Relaxed structures: Pnma NiGe(101) on R-3m TlSbTe2(10-14)

3 cells of NiGe(101) on 2 of TlSbTe2(10-14), with [1-1-1] along [1-210]; the film is strained by +4.0% and −1.4% in the plane and −0.3% along its normal. The learned potential PET-MAD placed the film on the substrate, for up to three pairs of terminations. DFT then relaxed up to 6 Å on each side of the interface, with the rest of the substrate held and the rest of the film rigid, and the same atoms of each slab alone.

The interface (36 Ge, 36 Ni, 14 Sb, 28 Te and 14 Tl atoms), relaxed in r2SCAN+rVV10:
128
Lattice="-8.8971 0 0 -4.4486 -9.302 0 0 0 46.08" pbc="T T F"
Te -6.682 -0.773 7.05
Te -2.233 -0.773 7.05
Tl -8.901 -3.339 7.079
Tl -4.453 -3.339 7.079
Sb -8.899 -8.094 7.332
Sb -4.45 -8.094 7.332
Te -11.131 -5.76 7.297
Te -6.682 -5.76 7.297
Te -8.904 -7.944 10.183
Te -4.455 -7.944 10.183
Sb -11.129 -5.72 10.213
Sb -6.681 -5.72 10.213
Tl -6.676 -1.16 10.334
Tl -2.227 -1.16 10.334
Te -8.902 -3.647 10.409
Te -4.454 -3.647 10.409
Te -11.121 -5.998 13.441
Te -6.673 -5.998 13.441
Tl -8.897 -8.51 13.564
Tl -4.449 -8.51 13.564
Sb -8.897 -3.859 13.564
Sb -4.449 -3.859 13.564
Te -6.673 -1.719 13.687
Te -2.224 -1.719 13.687
Te -8.897 -3.871 16.653
Te -4.449 -3.871 16.653
Tl -11.121 -6.382 16.776
Tl -6.673 -6.382 16.776
Sb -6.673 -1.731 16.776
Sb -2.224 -1.731 16.776
Te -8.897 -8.894 16.899
Te -4.449 -8.894 16.899
Te -6.673 -1.744 19.865
Te -2.224 -1.744 19.865
Sb -8.897 -8.906 19.988
Sb -4.449 -8.906 19.988
Tl -8.897 -4.255 19.988
Tl -4.449 -4.255 19.988
Te -11.121 -6.766 20.111
Te -6.673 -6.766 20.111
Te -8.91 -8.914 23.018
Te -4.46 -8.921 22.963
Sb -11.059 -6.739 23.057
Sb -6.646 -6.7 23.1
Te -8.892 -4.651 23.203
Tl -6.668 -2.132 23.234
Tl -2.237 -2.146 23.194
Te -4.459 -4.644 23.272
Tl -4.579 -9.064 26.14
Tl -9.142 -9.193 26.454
Te -11.228 -6.738 26.533
Te -6.801 -6.734 26.531
Te -2.467 -2.25 26.537
Sb -9.078 -4.607 26.723
Sb -4.82 -4.349 26.727
Te -6.997 -2.298 26.667
Ni -6.03 -7.572 28.939
Ni -10.486 -7.548 28.928
Ge -3.777 -6.712 29.048
Ni -7.449 -1.47 28.988
Ni -2.94 -1.404 28.954
Ge -0.686 -0.511 29.028
Ge -2.242 -3.714 29.1
Ni -8.968 -4.486 29.163
Ni -4.525 -4.494 29.181
Ge -8.253 -8.494 29.434
Ge -6.765 -5.35 29.539
Ge -5.217 -2.287 29.566
Ge -10.861 -9.278 30.437
Ge -9.448 -6.241 30.532
Ge -7.892 -3.079 30.588
Ge -5.056 -7.986 31.133
Ge -2.001 -1.78 31.124
Ni -7.234 -7.118 31.248
Ni -11.647 -7.142 31.284
Ge -3.508 -4.886 31.262
Ni -8.597 -0.881 31.281
Ni -4.168 -0.86 31.253
Ni -10.119 -4.021 31.366
Ni -5.705 -3.974 31.364
Ni -10.757 -9.275 32.79
Ni -9.272 -6.198 32.844
Ni -4.814 -6.214 32.774
Ni -3.29 -3.072 32.782
Ni -1.833 -0.004 32.757
Ge -8.463 -8.422 32.898
Ge -6.993 -5.332 32.888
Ni -7.76 -3.063 32.876
Ge -5.464 -2.172 32.893
Ge -11.476 -7.111 33.579
Ge -9.969 -4.007 33.619
Ge -8.51 -0.885 33.579
Ge -5.294 -7.87 34.4
Ge -3.811 -4.769 34.4
Ge -2.329 -1.669 34.4
Ni -7.486 -8.79 35.13
Ge -8.297 -6.551 35.105
Ni -6.003 -5.689 35.13
Ge -6.814 -3.45 35.105
Ni -4.52 -2.589 35.13
Ge -5.331 -0.349 35.105
Ni -11.961 -8.779 35.195
Ni -10.478 -5.678 35.195
Ni -8.995 -2.578 35.195
Ni -9.518 -7.887 36.684
Ni -5.085 -7.862 36.685
Ni -8.035 -4.786 36.684
Ni -3.602 -4.762 36.685
Ni -6.552 -1.686 36.684
Ni -2.119 -1.661 36.685
Ge -11.733 -6.997 36.815
Ge -10.25 -3.896 36.815
Ge -8.767 -0.795 36.815
Ge -7.315 -8.77 37.442
Ge -5.832 -5.669 37.442
Ge -4.349 -2.568 37.442
Ge -8.522 -6.488 38.504
Ge -7.039 -3.387 38.504
Ge -5.556 -0.286 38.504
Ni -10.789 -7.346 38.888
Ni -6.325 -7.343 38.917
Ni -9.306 -4.245 38.888
Ni -4.842 -4.243 38.917
Ni -7.823 -1.145 38.888
Ni -3.36 -1.142 38.917
Ge -4.138 -8.192 39.045
Ge -2.655 -5.092 39.045
Ge -1.172 -1.991 39.045

The strained slab of Pnma NiGe(101) alone (36 Ge and 36 Ni atoms), relaxed in r2SCAN+rVV10:
72
Lattice="-8.8971 0 0 -4.4486 -9.302 0 0 0 24" pbc="T T F"
Ge -3.63 -6.793 6.977
Ge -2.147 -3.692 6.977
Ge -0.665 -0.591 6.977
Ni -10.349 -7.634 7.079
Ni -5.883 -7.637 7.108
Ni -8.866 -4.533 7.079
Ni -4.401 -4.537 7.108
Ni -7.383 -1.433 7.079
Ni -2.918 -1.436 7.108
Ge -8.142 -8.502 7.52
Ge -6.659 -5.401 7.52
Ge -5.176 -2.301 7.52
Ge -9.32 -6.223 8.529
Ge -7.837 -3.122 8.529
Ge -6.355 -0.021 8.529
Ge -4.938 -8.003 9.177
Ge -3.455 -4.902 9.177
Ge -1.972 -1.801 9.177
Ni -11.58 -7.134 9.322
Ni -7.135 -7.109 9.325
Ni -10.097 -4.033 9.322
Ni -5.652 -4.008 9.325
Ni -8.614 -0.932 9.322
Ni -4.169 -0.908 9.325
Ni -4.765 -6.205 10.797
Ni -3.282 -3.104 10.797
Ni -1.799 -0.004 10.797
Ni -10.725 -9.284 10.858
Ge -8.429 -8.418 10.911
Ni -9.242 -6.183 10.858
Ge -6.946 -5.317 10.911
Ni -7.759 -3.083 10.858
Ge -5.463 -2.217 10.911
Ge -11.444 -7.107 11.604
Ge -9.962 -4.006 11.604
Ge -8.479 -0.906 11.604
Ge -5.265 -7.879 12.413
Ge -3.782 -4.778 12.413
Ge -2.299 -1.678 12.413
Ni -7.456 -8.799 13.143
Ge -8.267 -6.559 13.118
Ni -5.973 -5.698 13.143
Ge -6.784 -3.459 13.118
Ni -4.491 -2.597 13.143
Ge -5.301 -0.358 13.118
Ni -11.931 -8.788 13.208
Ni -10.448 -5.687 13.208
Ni -8.965 -2.586 13.208
Ni -9.488 -7.896 14.697
Ni -5.055 -7.871 14.698
Ni -8.005 -4.795 14.697
Ni -3.572 -4.771 14.698
Ni -6.522 -1.695 14.697
Ni -2.089 -1.67 14.698
Ge -11.704 -7.005 14.828
Ge -10.221 -3.905 14.828
Ge -8.738 -0.804 14.828
Ge -7.285 -8.778 15.455
Ge -5.802 -5.678 15.455
Ge -4.319 -2.577 15.455
Ge -8.492 -6.496 16.517
Ge -7.01 -3.396 16.517
Ge -5.527 -0.295 16.517
Ni -10.759 -7.355 16.901
Ni -6.296 -7.352 16.93
Ni -9.276 -4.254 16.901
Ni -4.813 -4.252 16.93
Ni -7.793 -1.154 16.901
Ni -3.33 -1.151 16.93
Ge -4.109 -8.201 17.058
Ge -2.626 -5.101 17.058
Ge -1.143 -2 17.058

The interface (36 Ge, 36 Ni, 14 Sb, 28 Te and 14 Tl atoms), relaxed in r2SCAN+rVV10:
128
Lattice="-8.8971 0 0 -4.4486 -9.302 0 0 0 46.08" pbc="T T F"
Tl -8.901 -3.339 6.808
Tl -4.453 -3.339 6.808
Te -6.682 -0.773 6.778
Te -2.233 -0.773 6.778
Te -11.131 -5.76 7.025
Te -6.682 -5.76 7.025
Sb -8.899 -8.094 7.06
Sb -4.45 -8.094 7.06
Te -8.904 -7.944 9.912
Te -4.455 -7.944 9.912
Sb -11.129 -5.72 9.942
Sb -6.681 -5.72 9.942
Te -8.902 -3.647 10.137
Te -4.454 -3.647 10.137
Tl -6.676 -1.16 10.062
Tl -2.227 -1.16 10.062
Te -11.121 -5.998 13.169
Te -6.673 -5.998 13.169
Tl -8.897 -8.51 13.293
Tl -4.449 -8.51 13.293
Sb -8.897 -3.859 13.293
Sb -4.449 -3.859 13.293
Te -6.673 -1.719 13.416
Te -2.224 -1.719 13.416
Te -8.897 -3.871 16.381
Te -4.449 -3.871 16.381
Tl -11.121 -6.382 16.504
Tl -6.673 -6.382 16.504
Sb -6.673 -1.731 16.504
Sb -2.224 -1.731 16.504
Te -8.897 -8.894 16.627
Te -4.449 -8.894 16.627
Te -6.673 -1.744 19.593
Te -2.224 -1.744 19.593
Sb -8.897 -8.906 19.716
Sb -4.449 -8.906 19.716
Tl -8.897 -4.255 19.716
Tl -4.449 -4.255 19.716
Te -11.121 -6.766 19.839
Te -6.673 -6.766 19.839
Te -8.929 -8.902 22.668
Te -4.478 -8.915 22.814
Sb -6.693 -6.734 22.842
Sb -11.194 -6.708 22.883
Tl -6.718 -2.158 22.945
Tl -2.236 -2.171 22.939
Te -8.918 -4.652 23.135
Te -4.475 -4.649 23.095
Tl -4.348 -0.441 25.698
Te -11.119 -7.261 25.894
Te -6.736 -7.253 25.905
Tl -9.043 -0.376 26.309
Sb -9.031 -5.319 26.584
Sb -4.307 -5.199 26.847
Te -6.557 -2.935 26.845
Te -2.221 -2.985 26.872
Ge -7.736 -7.842 28.576
Ge -4.85 -1.241 28.59
Ge -6.769 -4.846 28.855
Ni -8.931 -5.805 29.115
Ge -7.882 -0.092 29.102
Ge -11.217 -6.302 29.229
Ni -10.024 -8.372 29.281
Ni -4.534 -5.678 29.286
Ge -9.393 -3.309 29.265
Ni -7.135 -2.38 29.276
Ni -2.753 -2.336 29.28
Ni -5.639 -8.533 29.499
Ni -12.266 -7.723 30.818
Ni -10.605 -4.56 30.832
Ge -3.887 -3.779 30.754
Ni -9.155 -1.428 30.764
Ni -7.811 -7.703 30.92
Ni -4.77 -1.556 30.869
Ge -2.478 -0.642 30.892
Ge -5.542 -6.802 31.05
Ni -6.12 -4.458 31.012
Ge -8.432 -5.49 31.499
Ge -9.988 -8.604 31.567
Ge -6.99 -2.353 31.579
Ge -11.195 -6.261 32.42
Ge -9.648 -3.123 32.436
Ge -8.206 -0.074 32.45
Ge -6.815 -8.052 33.1
Ge -5.233 -4.936 33.142
Ge -3.796 -1.859 33.082
Ni -4.508 -7.203 33.209
Ni -8.987 -7.144 33.209
Ni -7.472 -4.079 33.201
Ni -2.956 -4.071 33.185
Ni -5.967 -0.954 33.222
Ni -1.528 -0.971 33.195
Ni -6.565 -6.26 34.692
Ni -5.082 -3.159 34.692
Ni -3.599 -0.058 34.692
Ge -10.231 -8.472 34.815
Ni -11.029 -6.233 34.753
Ge -8.748 -5.371 34.815
Ni -9.546 -3.133 34.753
Ge -7.265 -2.27 34.815
Ni -8.063 -0.032 34.753
Ge -4.327 -7.154 35.499
Ge -2.845 -4.054 35.499
Ge -1.362 -0.953 35.499
Ge -7.061 -7.935 36.336
Ge -5.578 -4.835 36.336
Ge -4.095 -1.734 36.336
Ni -9.254 -8.854 37.004
Ge -10.074 -6.615 37.021
Ni -7.771 -5.753 37.004
Ge -8.591 -3.515 37.021
Ni -6.288 -2.653 37.004
Ge -7.108 -0.414 37.021
Ni -4.852 -8.808 37.147
Ni -3.369 -5.707 37.147
Ni -1.887 -2.606 37.147
Ni -11.419 -7.898 38.443
Ni -9.936 -4.797 38.443
Ni -8.454 -1.696 38.443
Ni -7.025 -7.86 38.621
Ni -5.542 -4.759 38.621
Ni -4.059 -1.659 38.621
Ge -4.717 -7.004 38.737
Ge -3.234 -3.903 38.737
Ge -1.751 -0.802 38.737
Ge -9.311 -8.726 39.329
Ge -7.828 -5.625 39.329
Ge -6.346 -2.524 39.329

The strained slab of Pnma NiGe(101) alone (36 Ge and 36 Ni atoms), relaxed in r2SCAN+rVV10:
72
Lattice="-8.8971 0 0 -4.4486 -9.302 0 0 0 24" pbc="T T F"
Ge -7.687 -7.991 6.638
Ge -4.66 -1.605 6.629
Ge -6.581 -4.794 6.711
Ge -11.023 -6.436 7.166
Ge -9.146 -3.42 7.189
Ge -7.789 -0.189 7.198
Ni -8.727 -5.868 7.294
Ni -9.941 -8.567 7.379
Ni -6.886 -2.376 7.368
Ni -5.532 -8.609 7.535
Ni -4.245 -5.525 7.53
Ni -2.505 -2.421 7.503
Ni -10.634 -4.603 8.784
Ni -9.137 -1.53 8.793
Ni -12.193 -7.711 8.852
Ge -3.905 -3.673 8.906
Ge -2.417 -0.628 8.947
Ni -7.747 -7.727 8.986
Ge -5.489 -6.809 8.995
Ni -6.161 -4.515 9.003
Ni -4.727 -1.413 8.955
Ge -8.415 -5.496 9.547
Ge -6.944 -2.366 9.632
Ge -9.977 -8.568 9.655
Ge -9.652 -3.174 10.448
Ge -11.159 -6.242 10.454
Ge -8.202 -0.088 10.471
Ge -3.779 -1.841 11.141
Ge -6.752 -8.055 11.155
Ni -4.462 -7.195 11.239
Ge -5.233 -4.941 11.166
Ni -7.452 -4.077 11.247
Ni -2.951 -4.068 11.231
Ni -1.49 -1.003 11.241
Ni -8.937 -7.141 11.258
Ni -5.965 -0.961 11.28
Ni -6.513 -6.264 12.737
Ni -5.03 -3.163 12.737
Ni -3.547 -0.063 12.737
Ni -10.977 -6.238 12.799
Ni -9.494 -3.137 12.799
Ni -8.012 -0.036 12.799
Ge -10.179 -8.476 12.86
Ge -8.697 -5.375 12.86
Ge -7.214 -2.275 12.86
Ge -4.276 -7.159 13.544
Ge -2.793 -4.058 13.544
Ge -1.31 -0.957 13.544
Ge -7.01 -7.939 14.382
Ge -5.527 -4.839 14.382
Ge -4.044 -1.738 14.382
Ni -9.202 -8.858 15.049
Ni -7.72 -5.758 15.049
Ni -6.237 -2.657 15.049
Ge -10.023 -6.62 15.066
Ge -8.54 -3.519 15.066
Ge -7.057 -0.418 15.066
Ni -4.801 -8.812 15.192
Ni -3.318 -5.712 15.192
Ni -1.835 -2.611 15.192
Ni -11.368 -7.902 16.488
Ni -9.885 -4.801 16.488
Ni -8.402 -1.701 16.488
Ni -6.974 -7.864 16.666
Ni -5.491 -4.764 16.666
Ni -4.008 -1.663 16.666
Ge -4.665 -7.008 16.783
Ge -3.183 -3.908 16.783
Ge -1.7 -0.807 16.783
Ge -9.26 -8.73 17.375
Ge -7.777 -5.629 17.375
Ge -6.294 -2.529 17.375
